Relaxed structures from a DFT study of SiIOC(CH3)(CHC(CH3)(O)) adsorbed on Ni/Si-terminated NiSi(111)

They can include metastable forms and reference structures, such as a clean host or a free molecule. Learned potentials proposed many of the starting structures, and made any amorphous part.

A slab (C5H7INi42O2Si49), relaxed in rev-vdW-DF2 with the first 51 atoms held:
106
Lattice="12.2077 0 0 -3.6401 9.4845 0 0 0 25" pbc="T T F"
Si 10.925 0.632 6
Si 5.643 3.794 6
Si 0.36 6.955 6
Ni 10.224 2.833 6.214
Ni 4.942 5.995 6.214
Ni -0.341 9.156 6.214
Si 5.426 0.475 6.349
Si 0.144 3.637 6.349
Si 7.069 6.798 6.349
Si 1.746 1.488 6.425
Si 8.671 4.65 6.425
Si 3.389 7.811 6.425
Ni 3.874 2.291 6.56
Ni -1.409 5.453 6.56
Ni 5.516 8.614 6.56
Si 8.455 1.331 6.774
Si 3.172 4.492 6.774
Si -2.11 7.654 6.774
Ni 6.365 2.25 7.511
Ni 1.083 5.412 7.511
Ni 8.008 8.573 7.511
Ni -0.119 1.743 7.78
Ni 6.806 4.905 7.78
Ni 1.523 8.066 7.78
Si 9.998 2.662 8.517
Si 4.716 5.824 8.517
Si -0.567 8.985 8.517
Ni 2.372 1.702 8.731
Ni 9.297 4.863 8.731
Ni 4.015 8.025 8.731
Si 6.102 0.357 8.942
Si 4.499 2.505 8.866
Si 0.82 3.518 8.942
Si -0.783 5.667 8.866
Si 7.745 6.68 8.942
Si 6.142 8.828 8.866
Ni 8.229 1.16 9.077
Ni 2.947 4.321 9.077
Ni -2.336 7.483 9.077
Si 0.603 0.2 9.291
Si 7.528 3.361 9.291
Si 2.246 6.522 9.291
Ni 10.721 1.119 10.028
Ni 5.438 4.28 10.028
Ni 0.156 7.441 10.028
Ni 4.236 0.612 10.296
Ni -1.046 3.773 10.296
Ni 5.879 6.934 10.296
Si 2.147 1.531 11.033
Si 9.072 4.692 11.033
Si 3.789 7.854 11.033
Ni 6.721 0.559 11.287
Ni 1.407 3.738 11.288
Ni 8.36 6.901 11.267
Si 8.878 1.305 11.432
Si 5.179 2.381 11.413
Si 3.558 4.468 11.423
Si -0.1 5.552 11.437
Si -1.717 7.661 11.401
Si 6.84 8.692 11.516
Ni 0.395 0.026 11.642
Ni 7.34 3.144 11.566
Ni 2.058 6.324 11.559
Si 6.655 5.377 11.728
Si 1.318 8.54 11.749
Si -0.308 2.219 11.786
Ni 9.792 3.107 12.52
Ni 4.502 6.219 12.531
Ni -0.821 9.425 12.521
Ni 3.29 2.586 12.785
Ni -1.979 5.76 12.817
Ni 4.948 8.874 12.877
Ni 5.807 2.392 13.606
Ni 0.558 5.737 13.616
Si 6.538 0.157 13.667
Si 8.206 6.577 13.682
Ni 7.383 8.773 13.81
Si 7.919 3.045 13.944
Ni 6.565 4.89 13.863
Si 2.684 6.708 13.941
Ni 1.045 8.221 13.905
Ni -0.464 1.845 13.968
Si 1.477 3.523 13.995
Si -0.929 4.062 14.025
Si 4.387 4.199 13.996
Si -1.091 7.51 13.995
Si 0.998 0.08 14.139
Si 9.563 1.177 14.053
Si 4.155 0.935 14.187
Si 5.748 7.123 14.24
C 3.526 4.7 15.682
C 3.554 6.269 15.664
O 4.963 6.691 15.668
Si 2.511 1.08 15.839
C 2.186 3.89 15.836
H 0.709 5.41 16.378
O 2.539 2.617 16.455
H 4.196 4.37 16.501
C 1.128 4.471 16.764
C 2.948 7.011 16.849
H 3.239 8.07 16.784
H 0.3 3.749 16.855
H 1.853 6.968 16.866
H 1.546 4.638 17.769
H 3.341 6.605 17.795
I -1.058 9.121 17.864

A slab (C5H7INi42O2Si49), relaxed in rev-vdW-DF2 with the first 51 atoms held:
106
Lattice="12.2077 0 0 -3.6401 9.4845 0 0 0 25" pbc="T T F"
Si 10.925 0.632 6
Si 5.643 3.794 6
Si 0.36 6.955 6
Ni 10.224 2.833 6.214
Ni 4.942 5.995 6.214
Ni -0.341 9.156 6.214
Si 5.426 0.475 6.349
Si 0.144 3.637 6.349
Si 7.069 6.798 6.349
Si 1.746 1.488 6.425
Si 8.671 4.65 6.425
Si 3.389 7.811 6.425
Ni 3.874 2.291 6.56
Ni -1.409 5.453 6.56
Ni 5.516 8.614 6.56
Si 8.455 1.331 6.774
Si 3.172 4.492 6.774
Si -2.11 7.654 6.774
Ni 6.365 2.25 7.511
Ni 1.083 5.412 7.511
Ni 8.008 8.573 7.511
Ni -0.119 1.743 7.78
Ni 6.806 4.905 7.78
Ni 1.523 8.066 7.78
Si 9.998 2.662 8.517
Si 4.716 5.824 8.517
Si -0.567 8.985 8.517
Ni 2.372 1.702 8.731
Ni 9.297 4.863 8.731
Ni 4.015 8.025 8.731
Si 6.102 0.357 8.942
Si 4.499 2.505 8.866
Si 0.82 3.518 8.942
Si -0.783 5.667 8.866
Si 7.745 6.68 8.942
Si 6.142 8.828 8.866
Ni 8.229 1.16 9.077
Ni 2.947 4.321 9.077
Ni -2.336 7.483 9.077
Si 0.603 0.2 9.291
Si 7.528 3.361 9.291
Si 2.246 6.522 9.291
Ni 10.721 1.119 10.028
Ni 5.438 4.28 10.028
Ni 0.156 7.441 10.028
Ni 4.236 0.612 10.296
Ni -1.046 3.773 10.296
Ni 5.879 6.934 10.296
Si 2.147 1.531 11.033
Si 9.072 4.692 11.033
Si 3.789 7.854 11.033
Ni 8.377 6.894 11.194
Ni 6.722 0.575 11.25
Si 8.867 1.331 11.416
Si 5.193 2.388 11.423
Ni 1.416 3.725 11.361
Si -0.121 5.548 11.446
Si -1.713 7.689 11.395
Si 3.575 4.5 11.452
Ni 2.037 6.317 11.541
Si 6.832 8.682 11.524
Ni 0.395 0.01 11.567
Ni 7.323 3.172 11.585
Si 1.359 8.539 11.73
Si -0.37 2.205 11.783
Si 6.649 5.403 11.779
Ni 9.743 3.143 12.533
Ni 4.513 6.289 12.607
Ni -0.888 9.416 12.687
Ni 3.306 2.557 12.768
Ni -1.981 5.803 12.843
Ni 4.949 8.924 12.872
Si 6.525 0.234 13.648
Ni 5.749 2.463 13.636
Ni 0.524 5.666 13.636
Si 8.241 6.694 13.595
Si 1.2 3.354 13.771
Ni 7.437 8.923 13.767
Si 2.62 6.545 13.853
Ni 1.14 8.197 13.877
Si 0.958 0.473 14.031
Ni -0.669 1.97 13.975
Si 7.86 3.193 13.967
Si 4.388 4.339 13.998
Ni 6.519 5.049 13.969
Si -0.952 7.429 14.049
Si 9.422 1.242 14.062
Si 4.132 0.933 14.244
Si -1.141 4.16 14.215
Si 5.913 7.259 14.275
Si 2.713 3.74 15.523
O -1.569 7.567 15.693
C 1.834 0.459 15.994
C 3.281 1.023 16.01
C -2.159 8.591 16.26
O 3.179 2.401 16.418
H 1.186 1.145 16.555
H 8.421 7.327 16.85
H 0.609 8.742 16.845
C 4.136 0.329 17.071
H 5.137 0.785 17.097
C 8.926 8.246 17.176
H 8.206 9.072 17.249
I 2.082 5.279 17.405
H 3.674 0.446 18.065
H -2.869 8.071 18.187

A slab (C5H7INi42O2Si49), relaxed in rev-vdW-DF2 with the first 51 atoms held:
106
Lattice="12.2077 0 0 -3.6401 9.4845 0 0 0 25" pbc="T T F"
Si 10.925 0.632 6
Si 5.643 3.794 6
Si 0.36 6.955 6
Ni 10.224 2.833 6.214
Ni 4.942 5.995 6.214
Ni -0.341 9.156 6.214
Si 5.426 0.475 6.349
Si 0.144 3.637 6.349
Si 7.069 6.798 6.349
Si 1.746 1.488 6.425
Si 8.671 4.65 6.425
Si 3.389 7.811 6.425
Ni 3.874 2.291 6.56
Ni -1.409 5.453 6.56
Ni 5.516 8.614 6.56
Si 8.455 1.331 6.774
Si 3.172 4.492 6.774
Si -2.11 7.654 6.774
Ni 6.365 2.25 7.511
Ni 1.083 5.412 7.511
Ni 8.008 8.573 7.511
Ni -0.119 1.743 7.78
Ni 6.806 4.905 7.78
Ni 1.523 8.066 7.78
Si 9.998 2.662 8.517
Si 4.716 5.824 8.517
Si -0.567 8.985 8.517
Ni 2.372 1.702 8.731
Ni 9.297 4.863 8.731
Ni 4.015 8.025 8.731
Si 6.102 0.357 8.942
Si 4.499 2.505 8.866
Si 0.82 3.518 8.942
Si -0.783 5.667 8.866
Si 7.745 6.68 8.942
Si 6.142 8.828 8.866
Ni 8.229 1.16 9.077
Ni 2.947 4.321 9.077
Ni -2.336 7.483 9.077
Si 0.603 0.2 9.291
Si 7.528 3.361 9.291
Si 2.246 6.522 9.291
Ni 10.721 1.119 10.028
Ni 5.438 4.28 10.028
Ni 0.156 7.441 10.028
Ni 4.236 0.612 10.296
Ni -1.046 3.773 10.296
Ni 5.879 6.934 10.296
Si 2.147 1.531 11.033
Si 9.072 4.692 11.033
Si 3.789 7.854 11.033
Ni 1.439 3.724 11.202
Ni 8.366 6.894 11.242
Ni 6.701 0.572 11.291
Si 8.862 1.345 11.426
Si 5.162 2.393 11.414
Si 3.56 4.513 11.4
Si -1.695 7.675 11.431
Si -0.092 5.529 11.507
Si 6.815 8.702 11.476
Ni 0.386 0.01 11.585
Ni 7.319 3.168 11.569
Ni 2.041 6.344 11.588
Si -0.31 2.23 11.791
Si 6.629 5.392 11.763
Si 1.296 8.547 11.776
Ni 9.789 3.144 12.548
Ni 4.447 6.244 12.582
Ni -0.834 9.479 12.614
Ni 3.293 2.647 12.796
Ni 4.908 8.921 12.842
Ni -1.977 5.769 12.857
Ni 5.778 2.447 13.6
Si 1.299 3.478 13.583
Si 8.194 6.578 13.643
Si 6.505 0.218 13.668
Ni 0.526 5.733 13.74
Ni 7.364 8.839 13.696
Si 7.881 3.167 13.93
Ni 6.436 4.96 13.911
Ni 1.04 8.263 13.949
Si 0.908 0.091 13.959
Si 9.508 1.217 14.025
Ni -0.509 1.89 13.98
Si 2.652 6.694 14.038
Si -1.111 7.549 14.045
Si 4.091 1.037 14.236
Si -1.028 4.105 14.227
Si 4.276 4.159 14.217
Si 5.842 7.218 14.193
O 3.566 1.218 15.827
Si 4.277 6.86 15.896
C 3.828 4.191 16.188
H 1.756 4.903 16.181
H 1.93 3.122 16.26
C 2.359 4.08 16.592
O 4.337 5.438 16.742
C 4.399 1.772 16.784
C 4.609 3.1 16.866
H 1.818 9.441 17.168
H 5.312 3.455 17.624
C 4.942 0.755 17.722
H 2.301 4.117 17.692
I 4.601 8.571 17.671
H 4.108 0.28 18.264
H 5.636 1.195 18.447

A slab (C5H7INi42O2Si49), relaxed in rev-vdW-DF2 with the first 51 atoms held:
106
Lattice="12.2077 0 0 -3.6401 9.4845 0 0 0 25" pbc="T T F"
Si 10.925 0.632 6
Si 5.643 3.794 6
Si 0.36 6.955 6
Ni 10.224 2.833 6.214
Ni 4.942 5.995 6.214
Ni -0.341 9.156 6.214
Si 5.426 0.475 6.349
Si 0.144 3.637 6.349
Si 7.069 6.798 6.349
Si 1.746 1.488 6.425
Si 8.671 4.65 6.425
Si 3.389 7.811 6.425
Ni 3.874 2.291 6.56
Ni -1.409 5.453 6.56
Ni 5.516 8.614 6.56
Si 8.455 1.331 6.774
Si 3.172 4.492 6.774
Si -2.11 7.654 6.774
Ni 6.365 2.25 7.511
Ni 1.083 5.412 7.511
Ni 8.008 8.573 7.511
Ni -0.119 1.743 7.78
Ni 6.806 4.905 7.78
Ni 1.523 8.066 7.78
Si 9.998 2.662 8.517
Si 4.716 5.824 8.517
Si -0.567 8.985 8.517
Ni 2.372 1.702 8.731
Ni 9.297 4.863 8.731
Ni 4.015 8.025 8.731
Si 6.102 0.357 8.942
Si 4.499 2.505 8.866
Si 0.82 3.518 8.942
Si -0.783 5.667 8.866
Si 7.745 6.68 8.942
Si 6.142 8.828 8.866
Ni 8.229 1.16 9.077
Ni 2.947 4.321 9.077
Ni -2.336 7.483 9.077
Si 0.603 0.2 9.291
Si 7.528 3.361 9.291
Si 2.246 6.522 9.291
Ni 10.721 1.119 10.028
Ni 5.438 4.28 10.028
Ni 0.156 7.441 10.028
Ni 4.236 0.612 10.296
Ni -1.046 3.773 10.296
Ni 5.879 6.934 10.296
Si 2.147 1.531 11.033
Si 9.072 4.692 11.033
Si 3.789 7.854 11.033
Ni 1.44 3.716 11.24
Ni 8.377 6.894 11.204
Ni 6.719 0.57 11.255
Si 8.864 1.339 11.418
Si 5.177 2.386 11.444
Si 3.581 4.513 11.431
Si -1.703 7.646 11.428
Si -0.105 5.509 11.545
Si 6.829 8.684 11.511
Ni 0.402 0.011 11.588
Ni 7.309 3.17 11.591
Ni 2.027 6.309 11.569
Si -0.383 2.212 11.745
Si 1.35 8.54 11.728
Si 6.66 5.408 11.789
Ni 9.738 3.156 12.537
Ni 4.532 6.298 12.574
Ni -0.848 9.421 12.603
Ni 3.285 2.598 12.804
Ni -1.938 5.793 12.948
Ni 4.942 8.932 12.873
Si 1.185 3.277 13.534
Si 6.533 0.282 13.648
Si 8.247 6.673 13.628
Ni 5.732 2.497 13.68
Ni 7.425 8.915 13.733
Si 2.698 6.78 13.79
Ni -0.649 1.959 13.928
Ni 0.627 5.605 13.868
Ni 1.112 8.264 13.892
Si 0.962 0.429 14.008
Si 7.864 3.228 13.965
Si 4.34 4.358 13.998
Ni 6.484 5.056 13.981
Si 9.431 1.253 14.064
Si -0.959 7.465 14.134
Si 4.117 0.964 14.219
Si -1.166 4.115 14.299
Si 5.918 7.264 14.275
Si 2.379 4.649 15.291
O -1.526 8.074 15.609
C 1.811 0.003 15.739
C 3.118 0.772 16.032
O 2.217 2.985 16.109
C 3.162 2.151 16.442
H 3.805 0.151 16.629
H 8.494 9.038 16.697
H 4.715 3.599 16.814
C 0.83 0.147 16.898
H 0.535 1.199 17.024
C 4.331 2.653 17.226
H 5.143 1.917 17.267
I 2.431 6.009 17.431
H -2.346 9.265 17.828
H 3.987 2.87 18.253
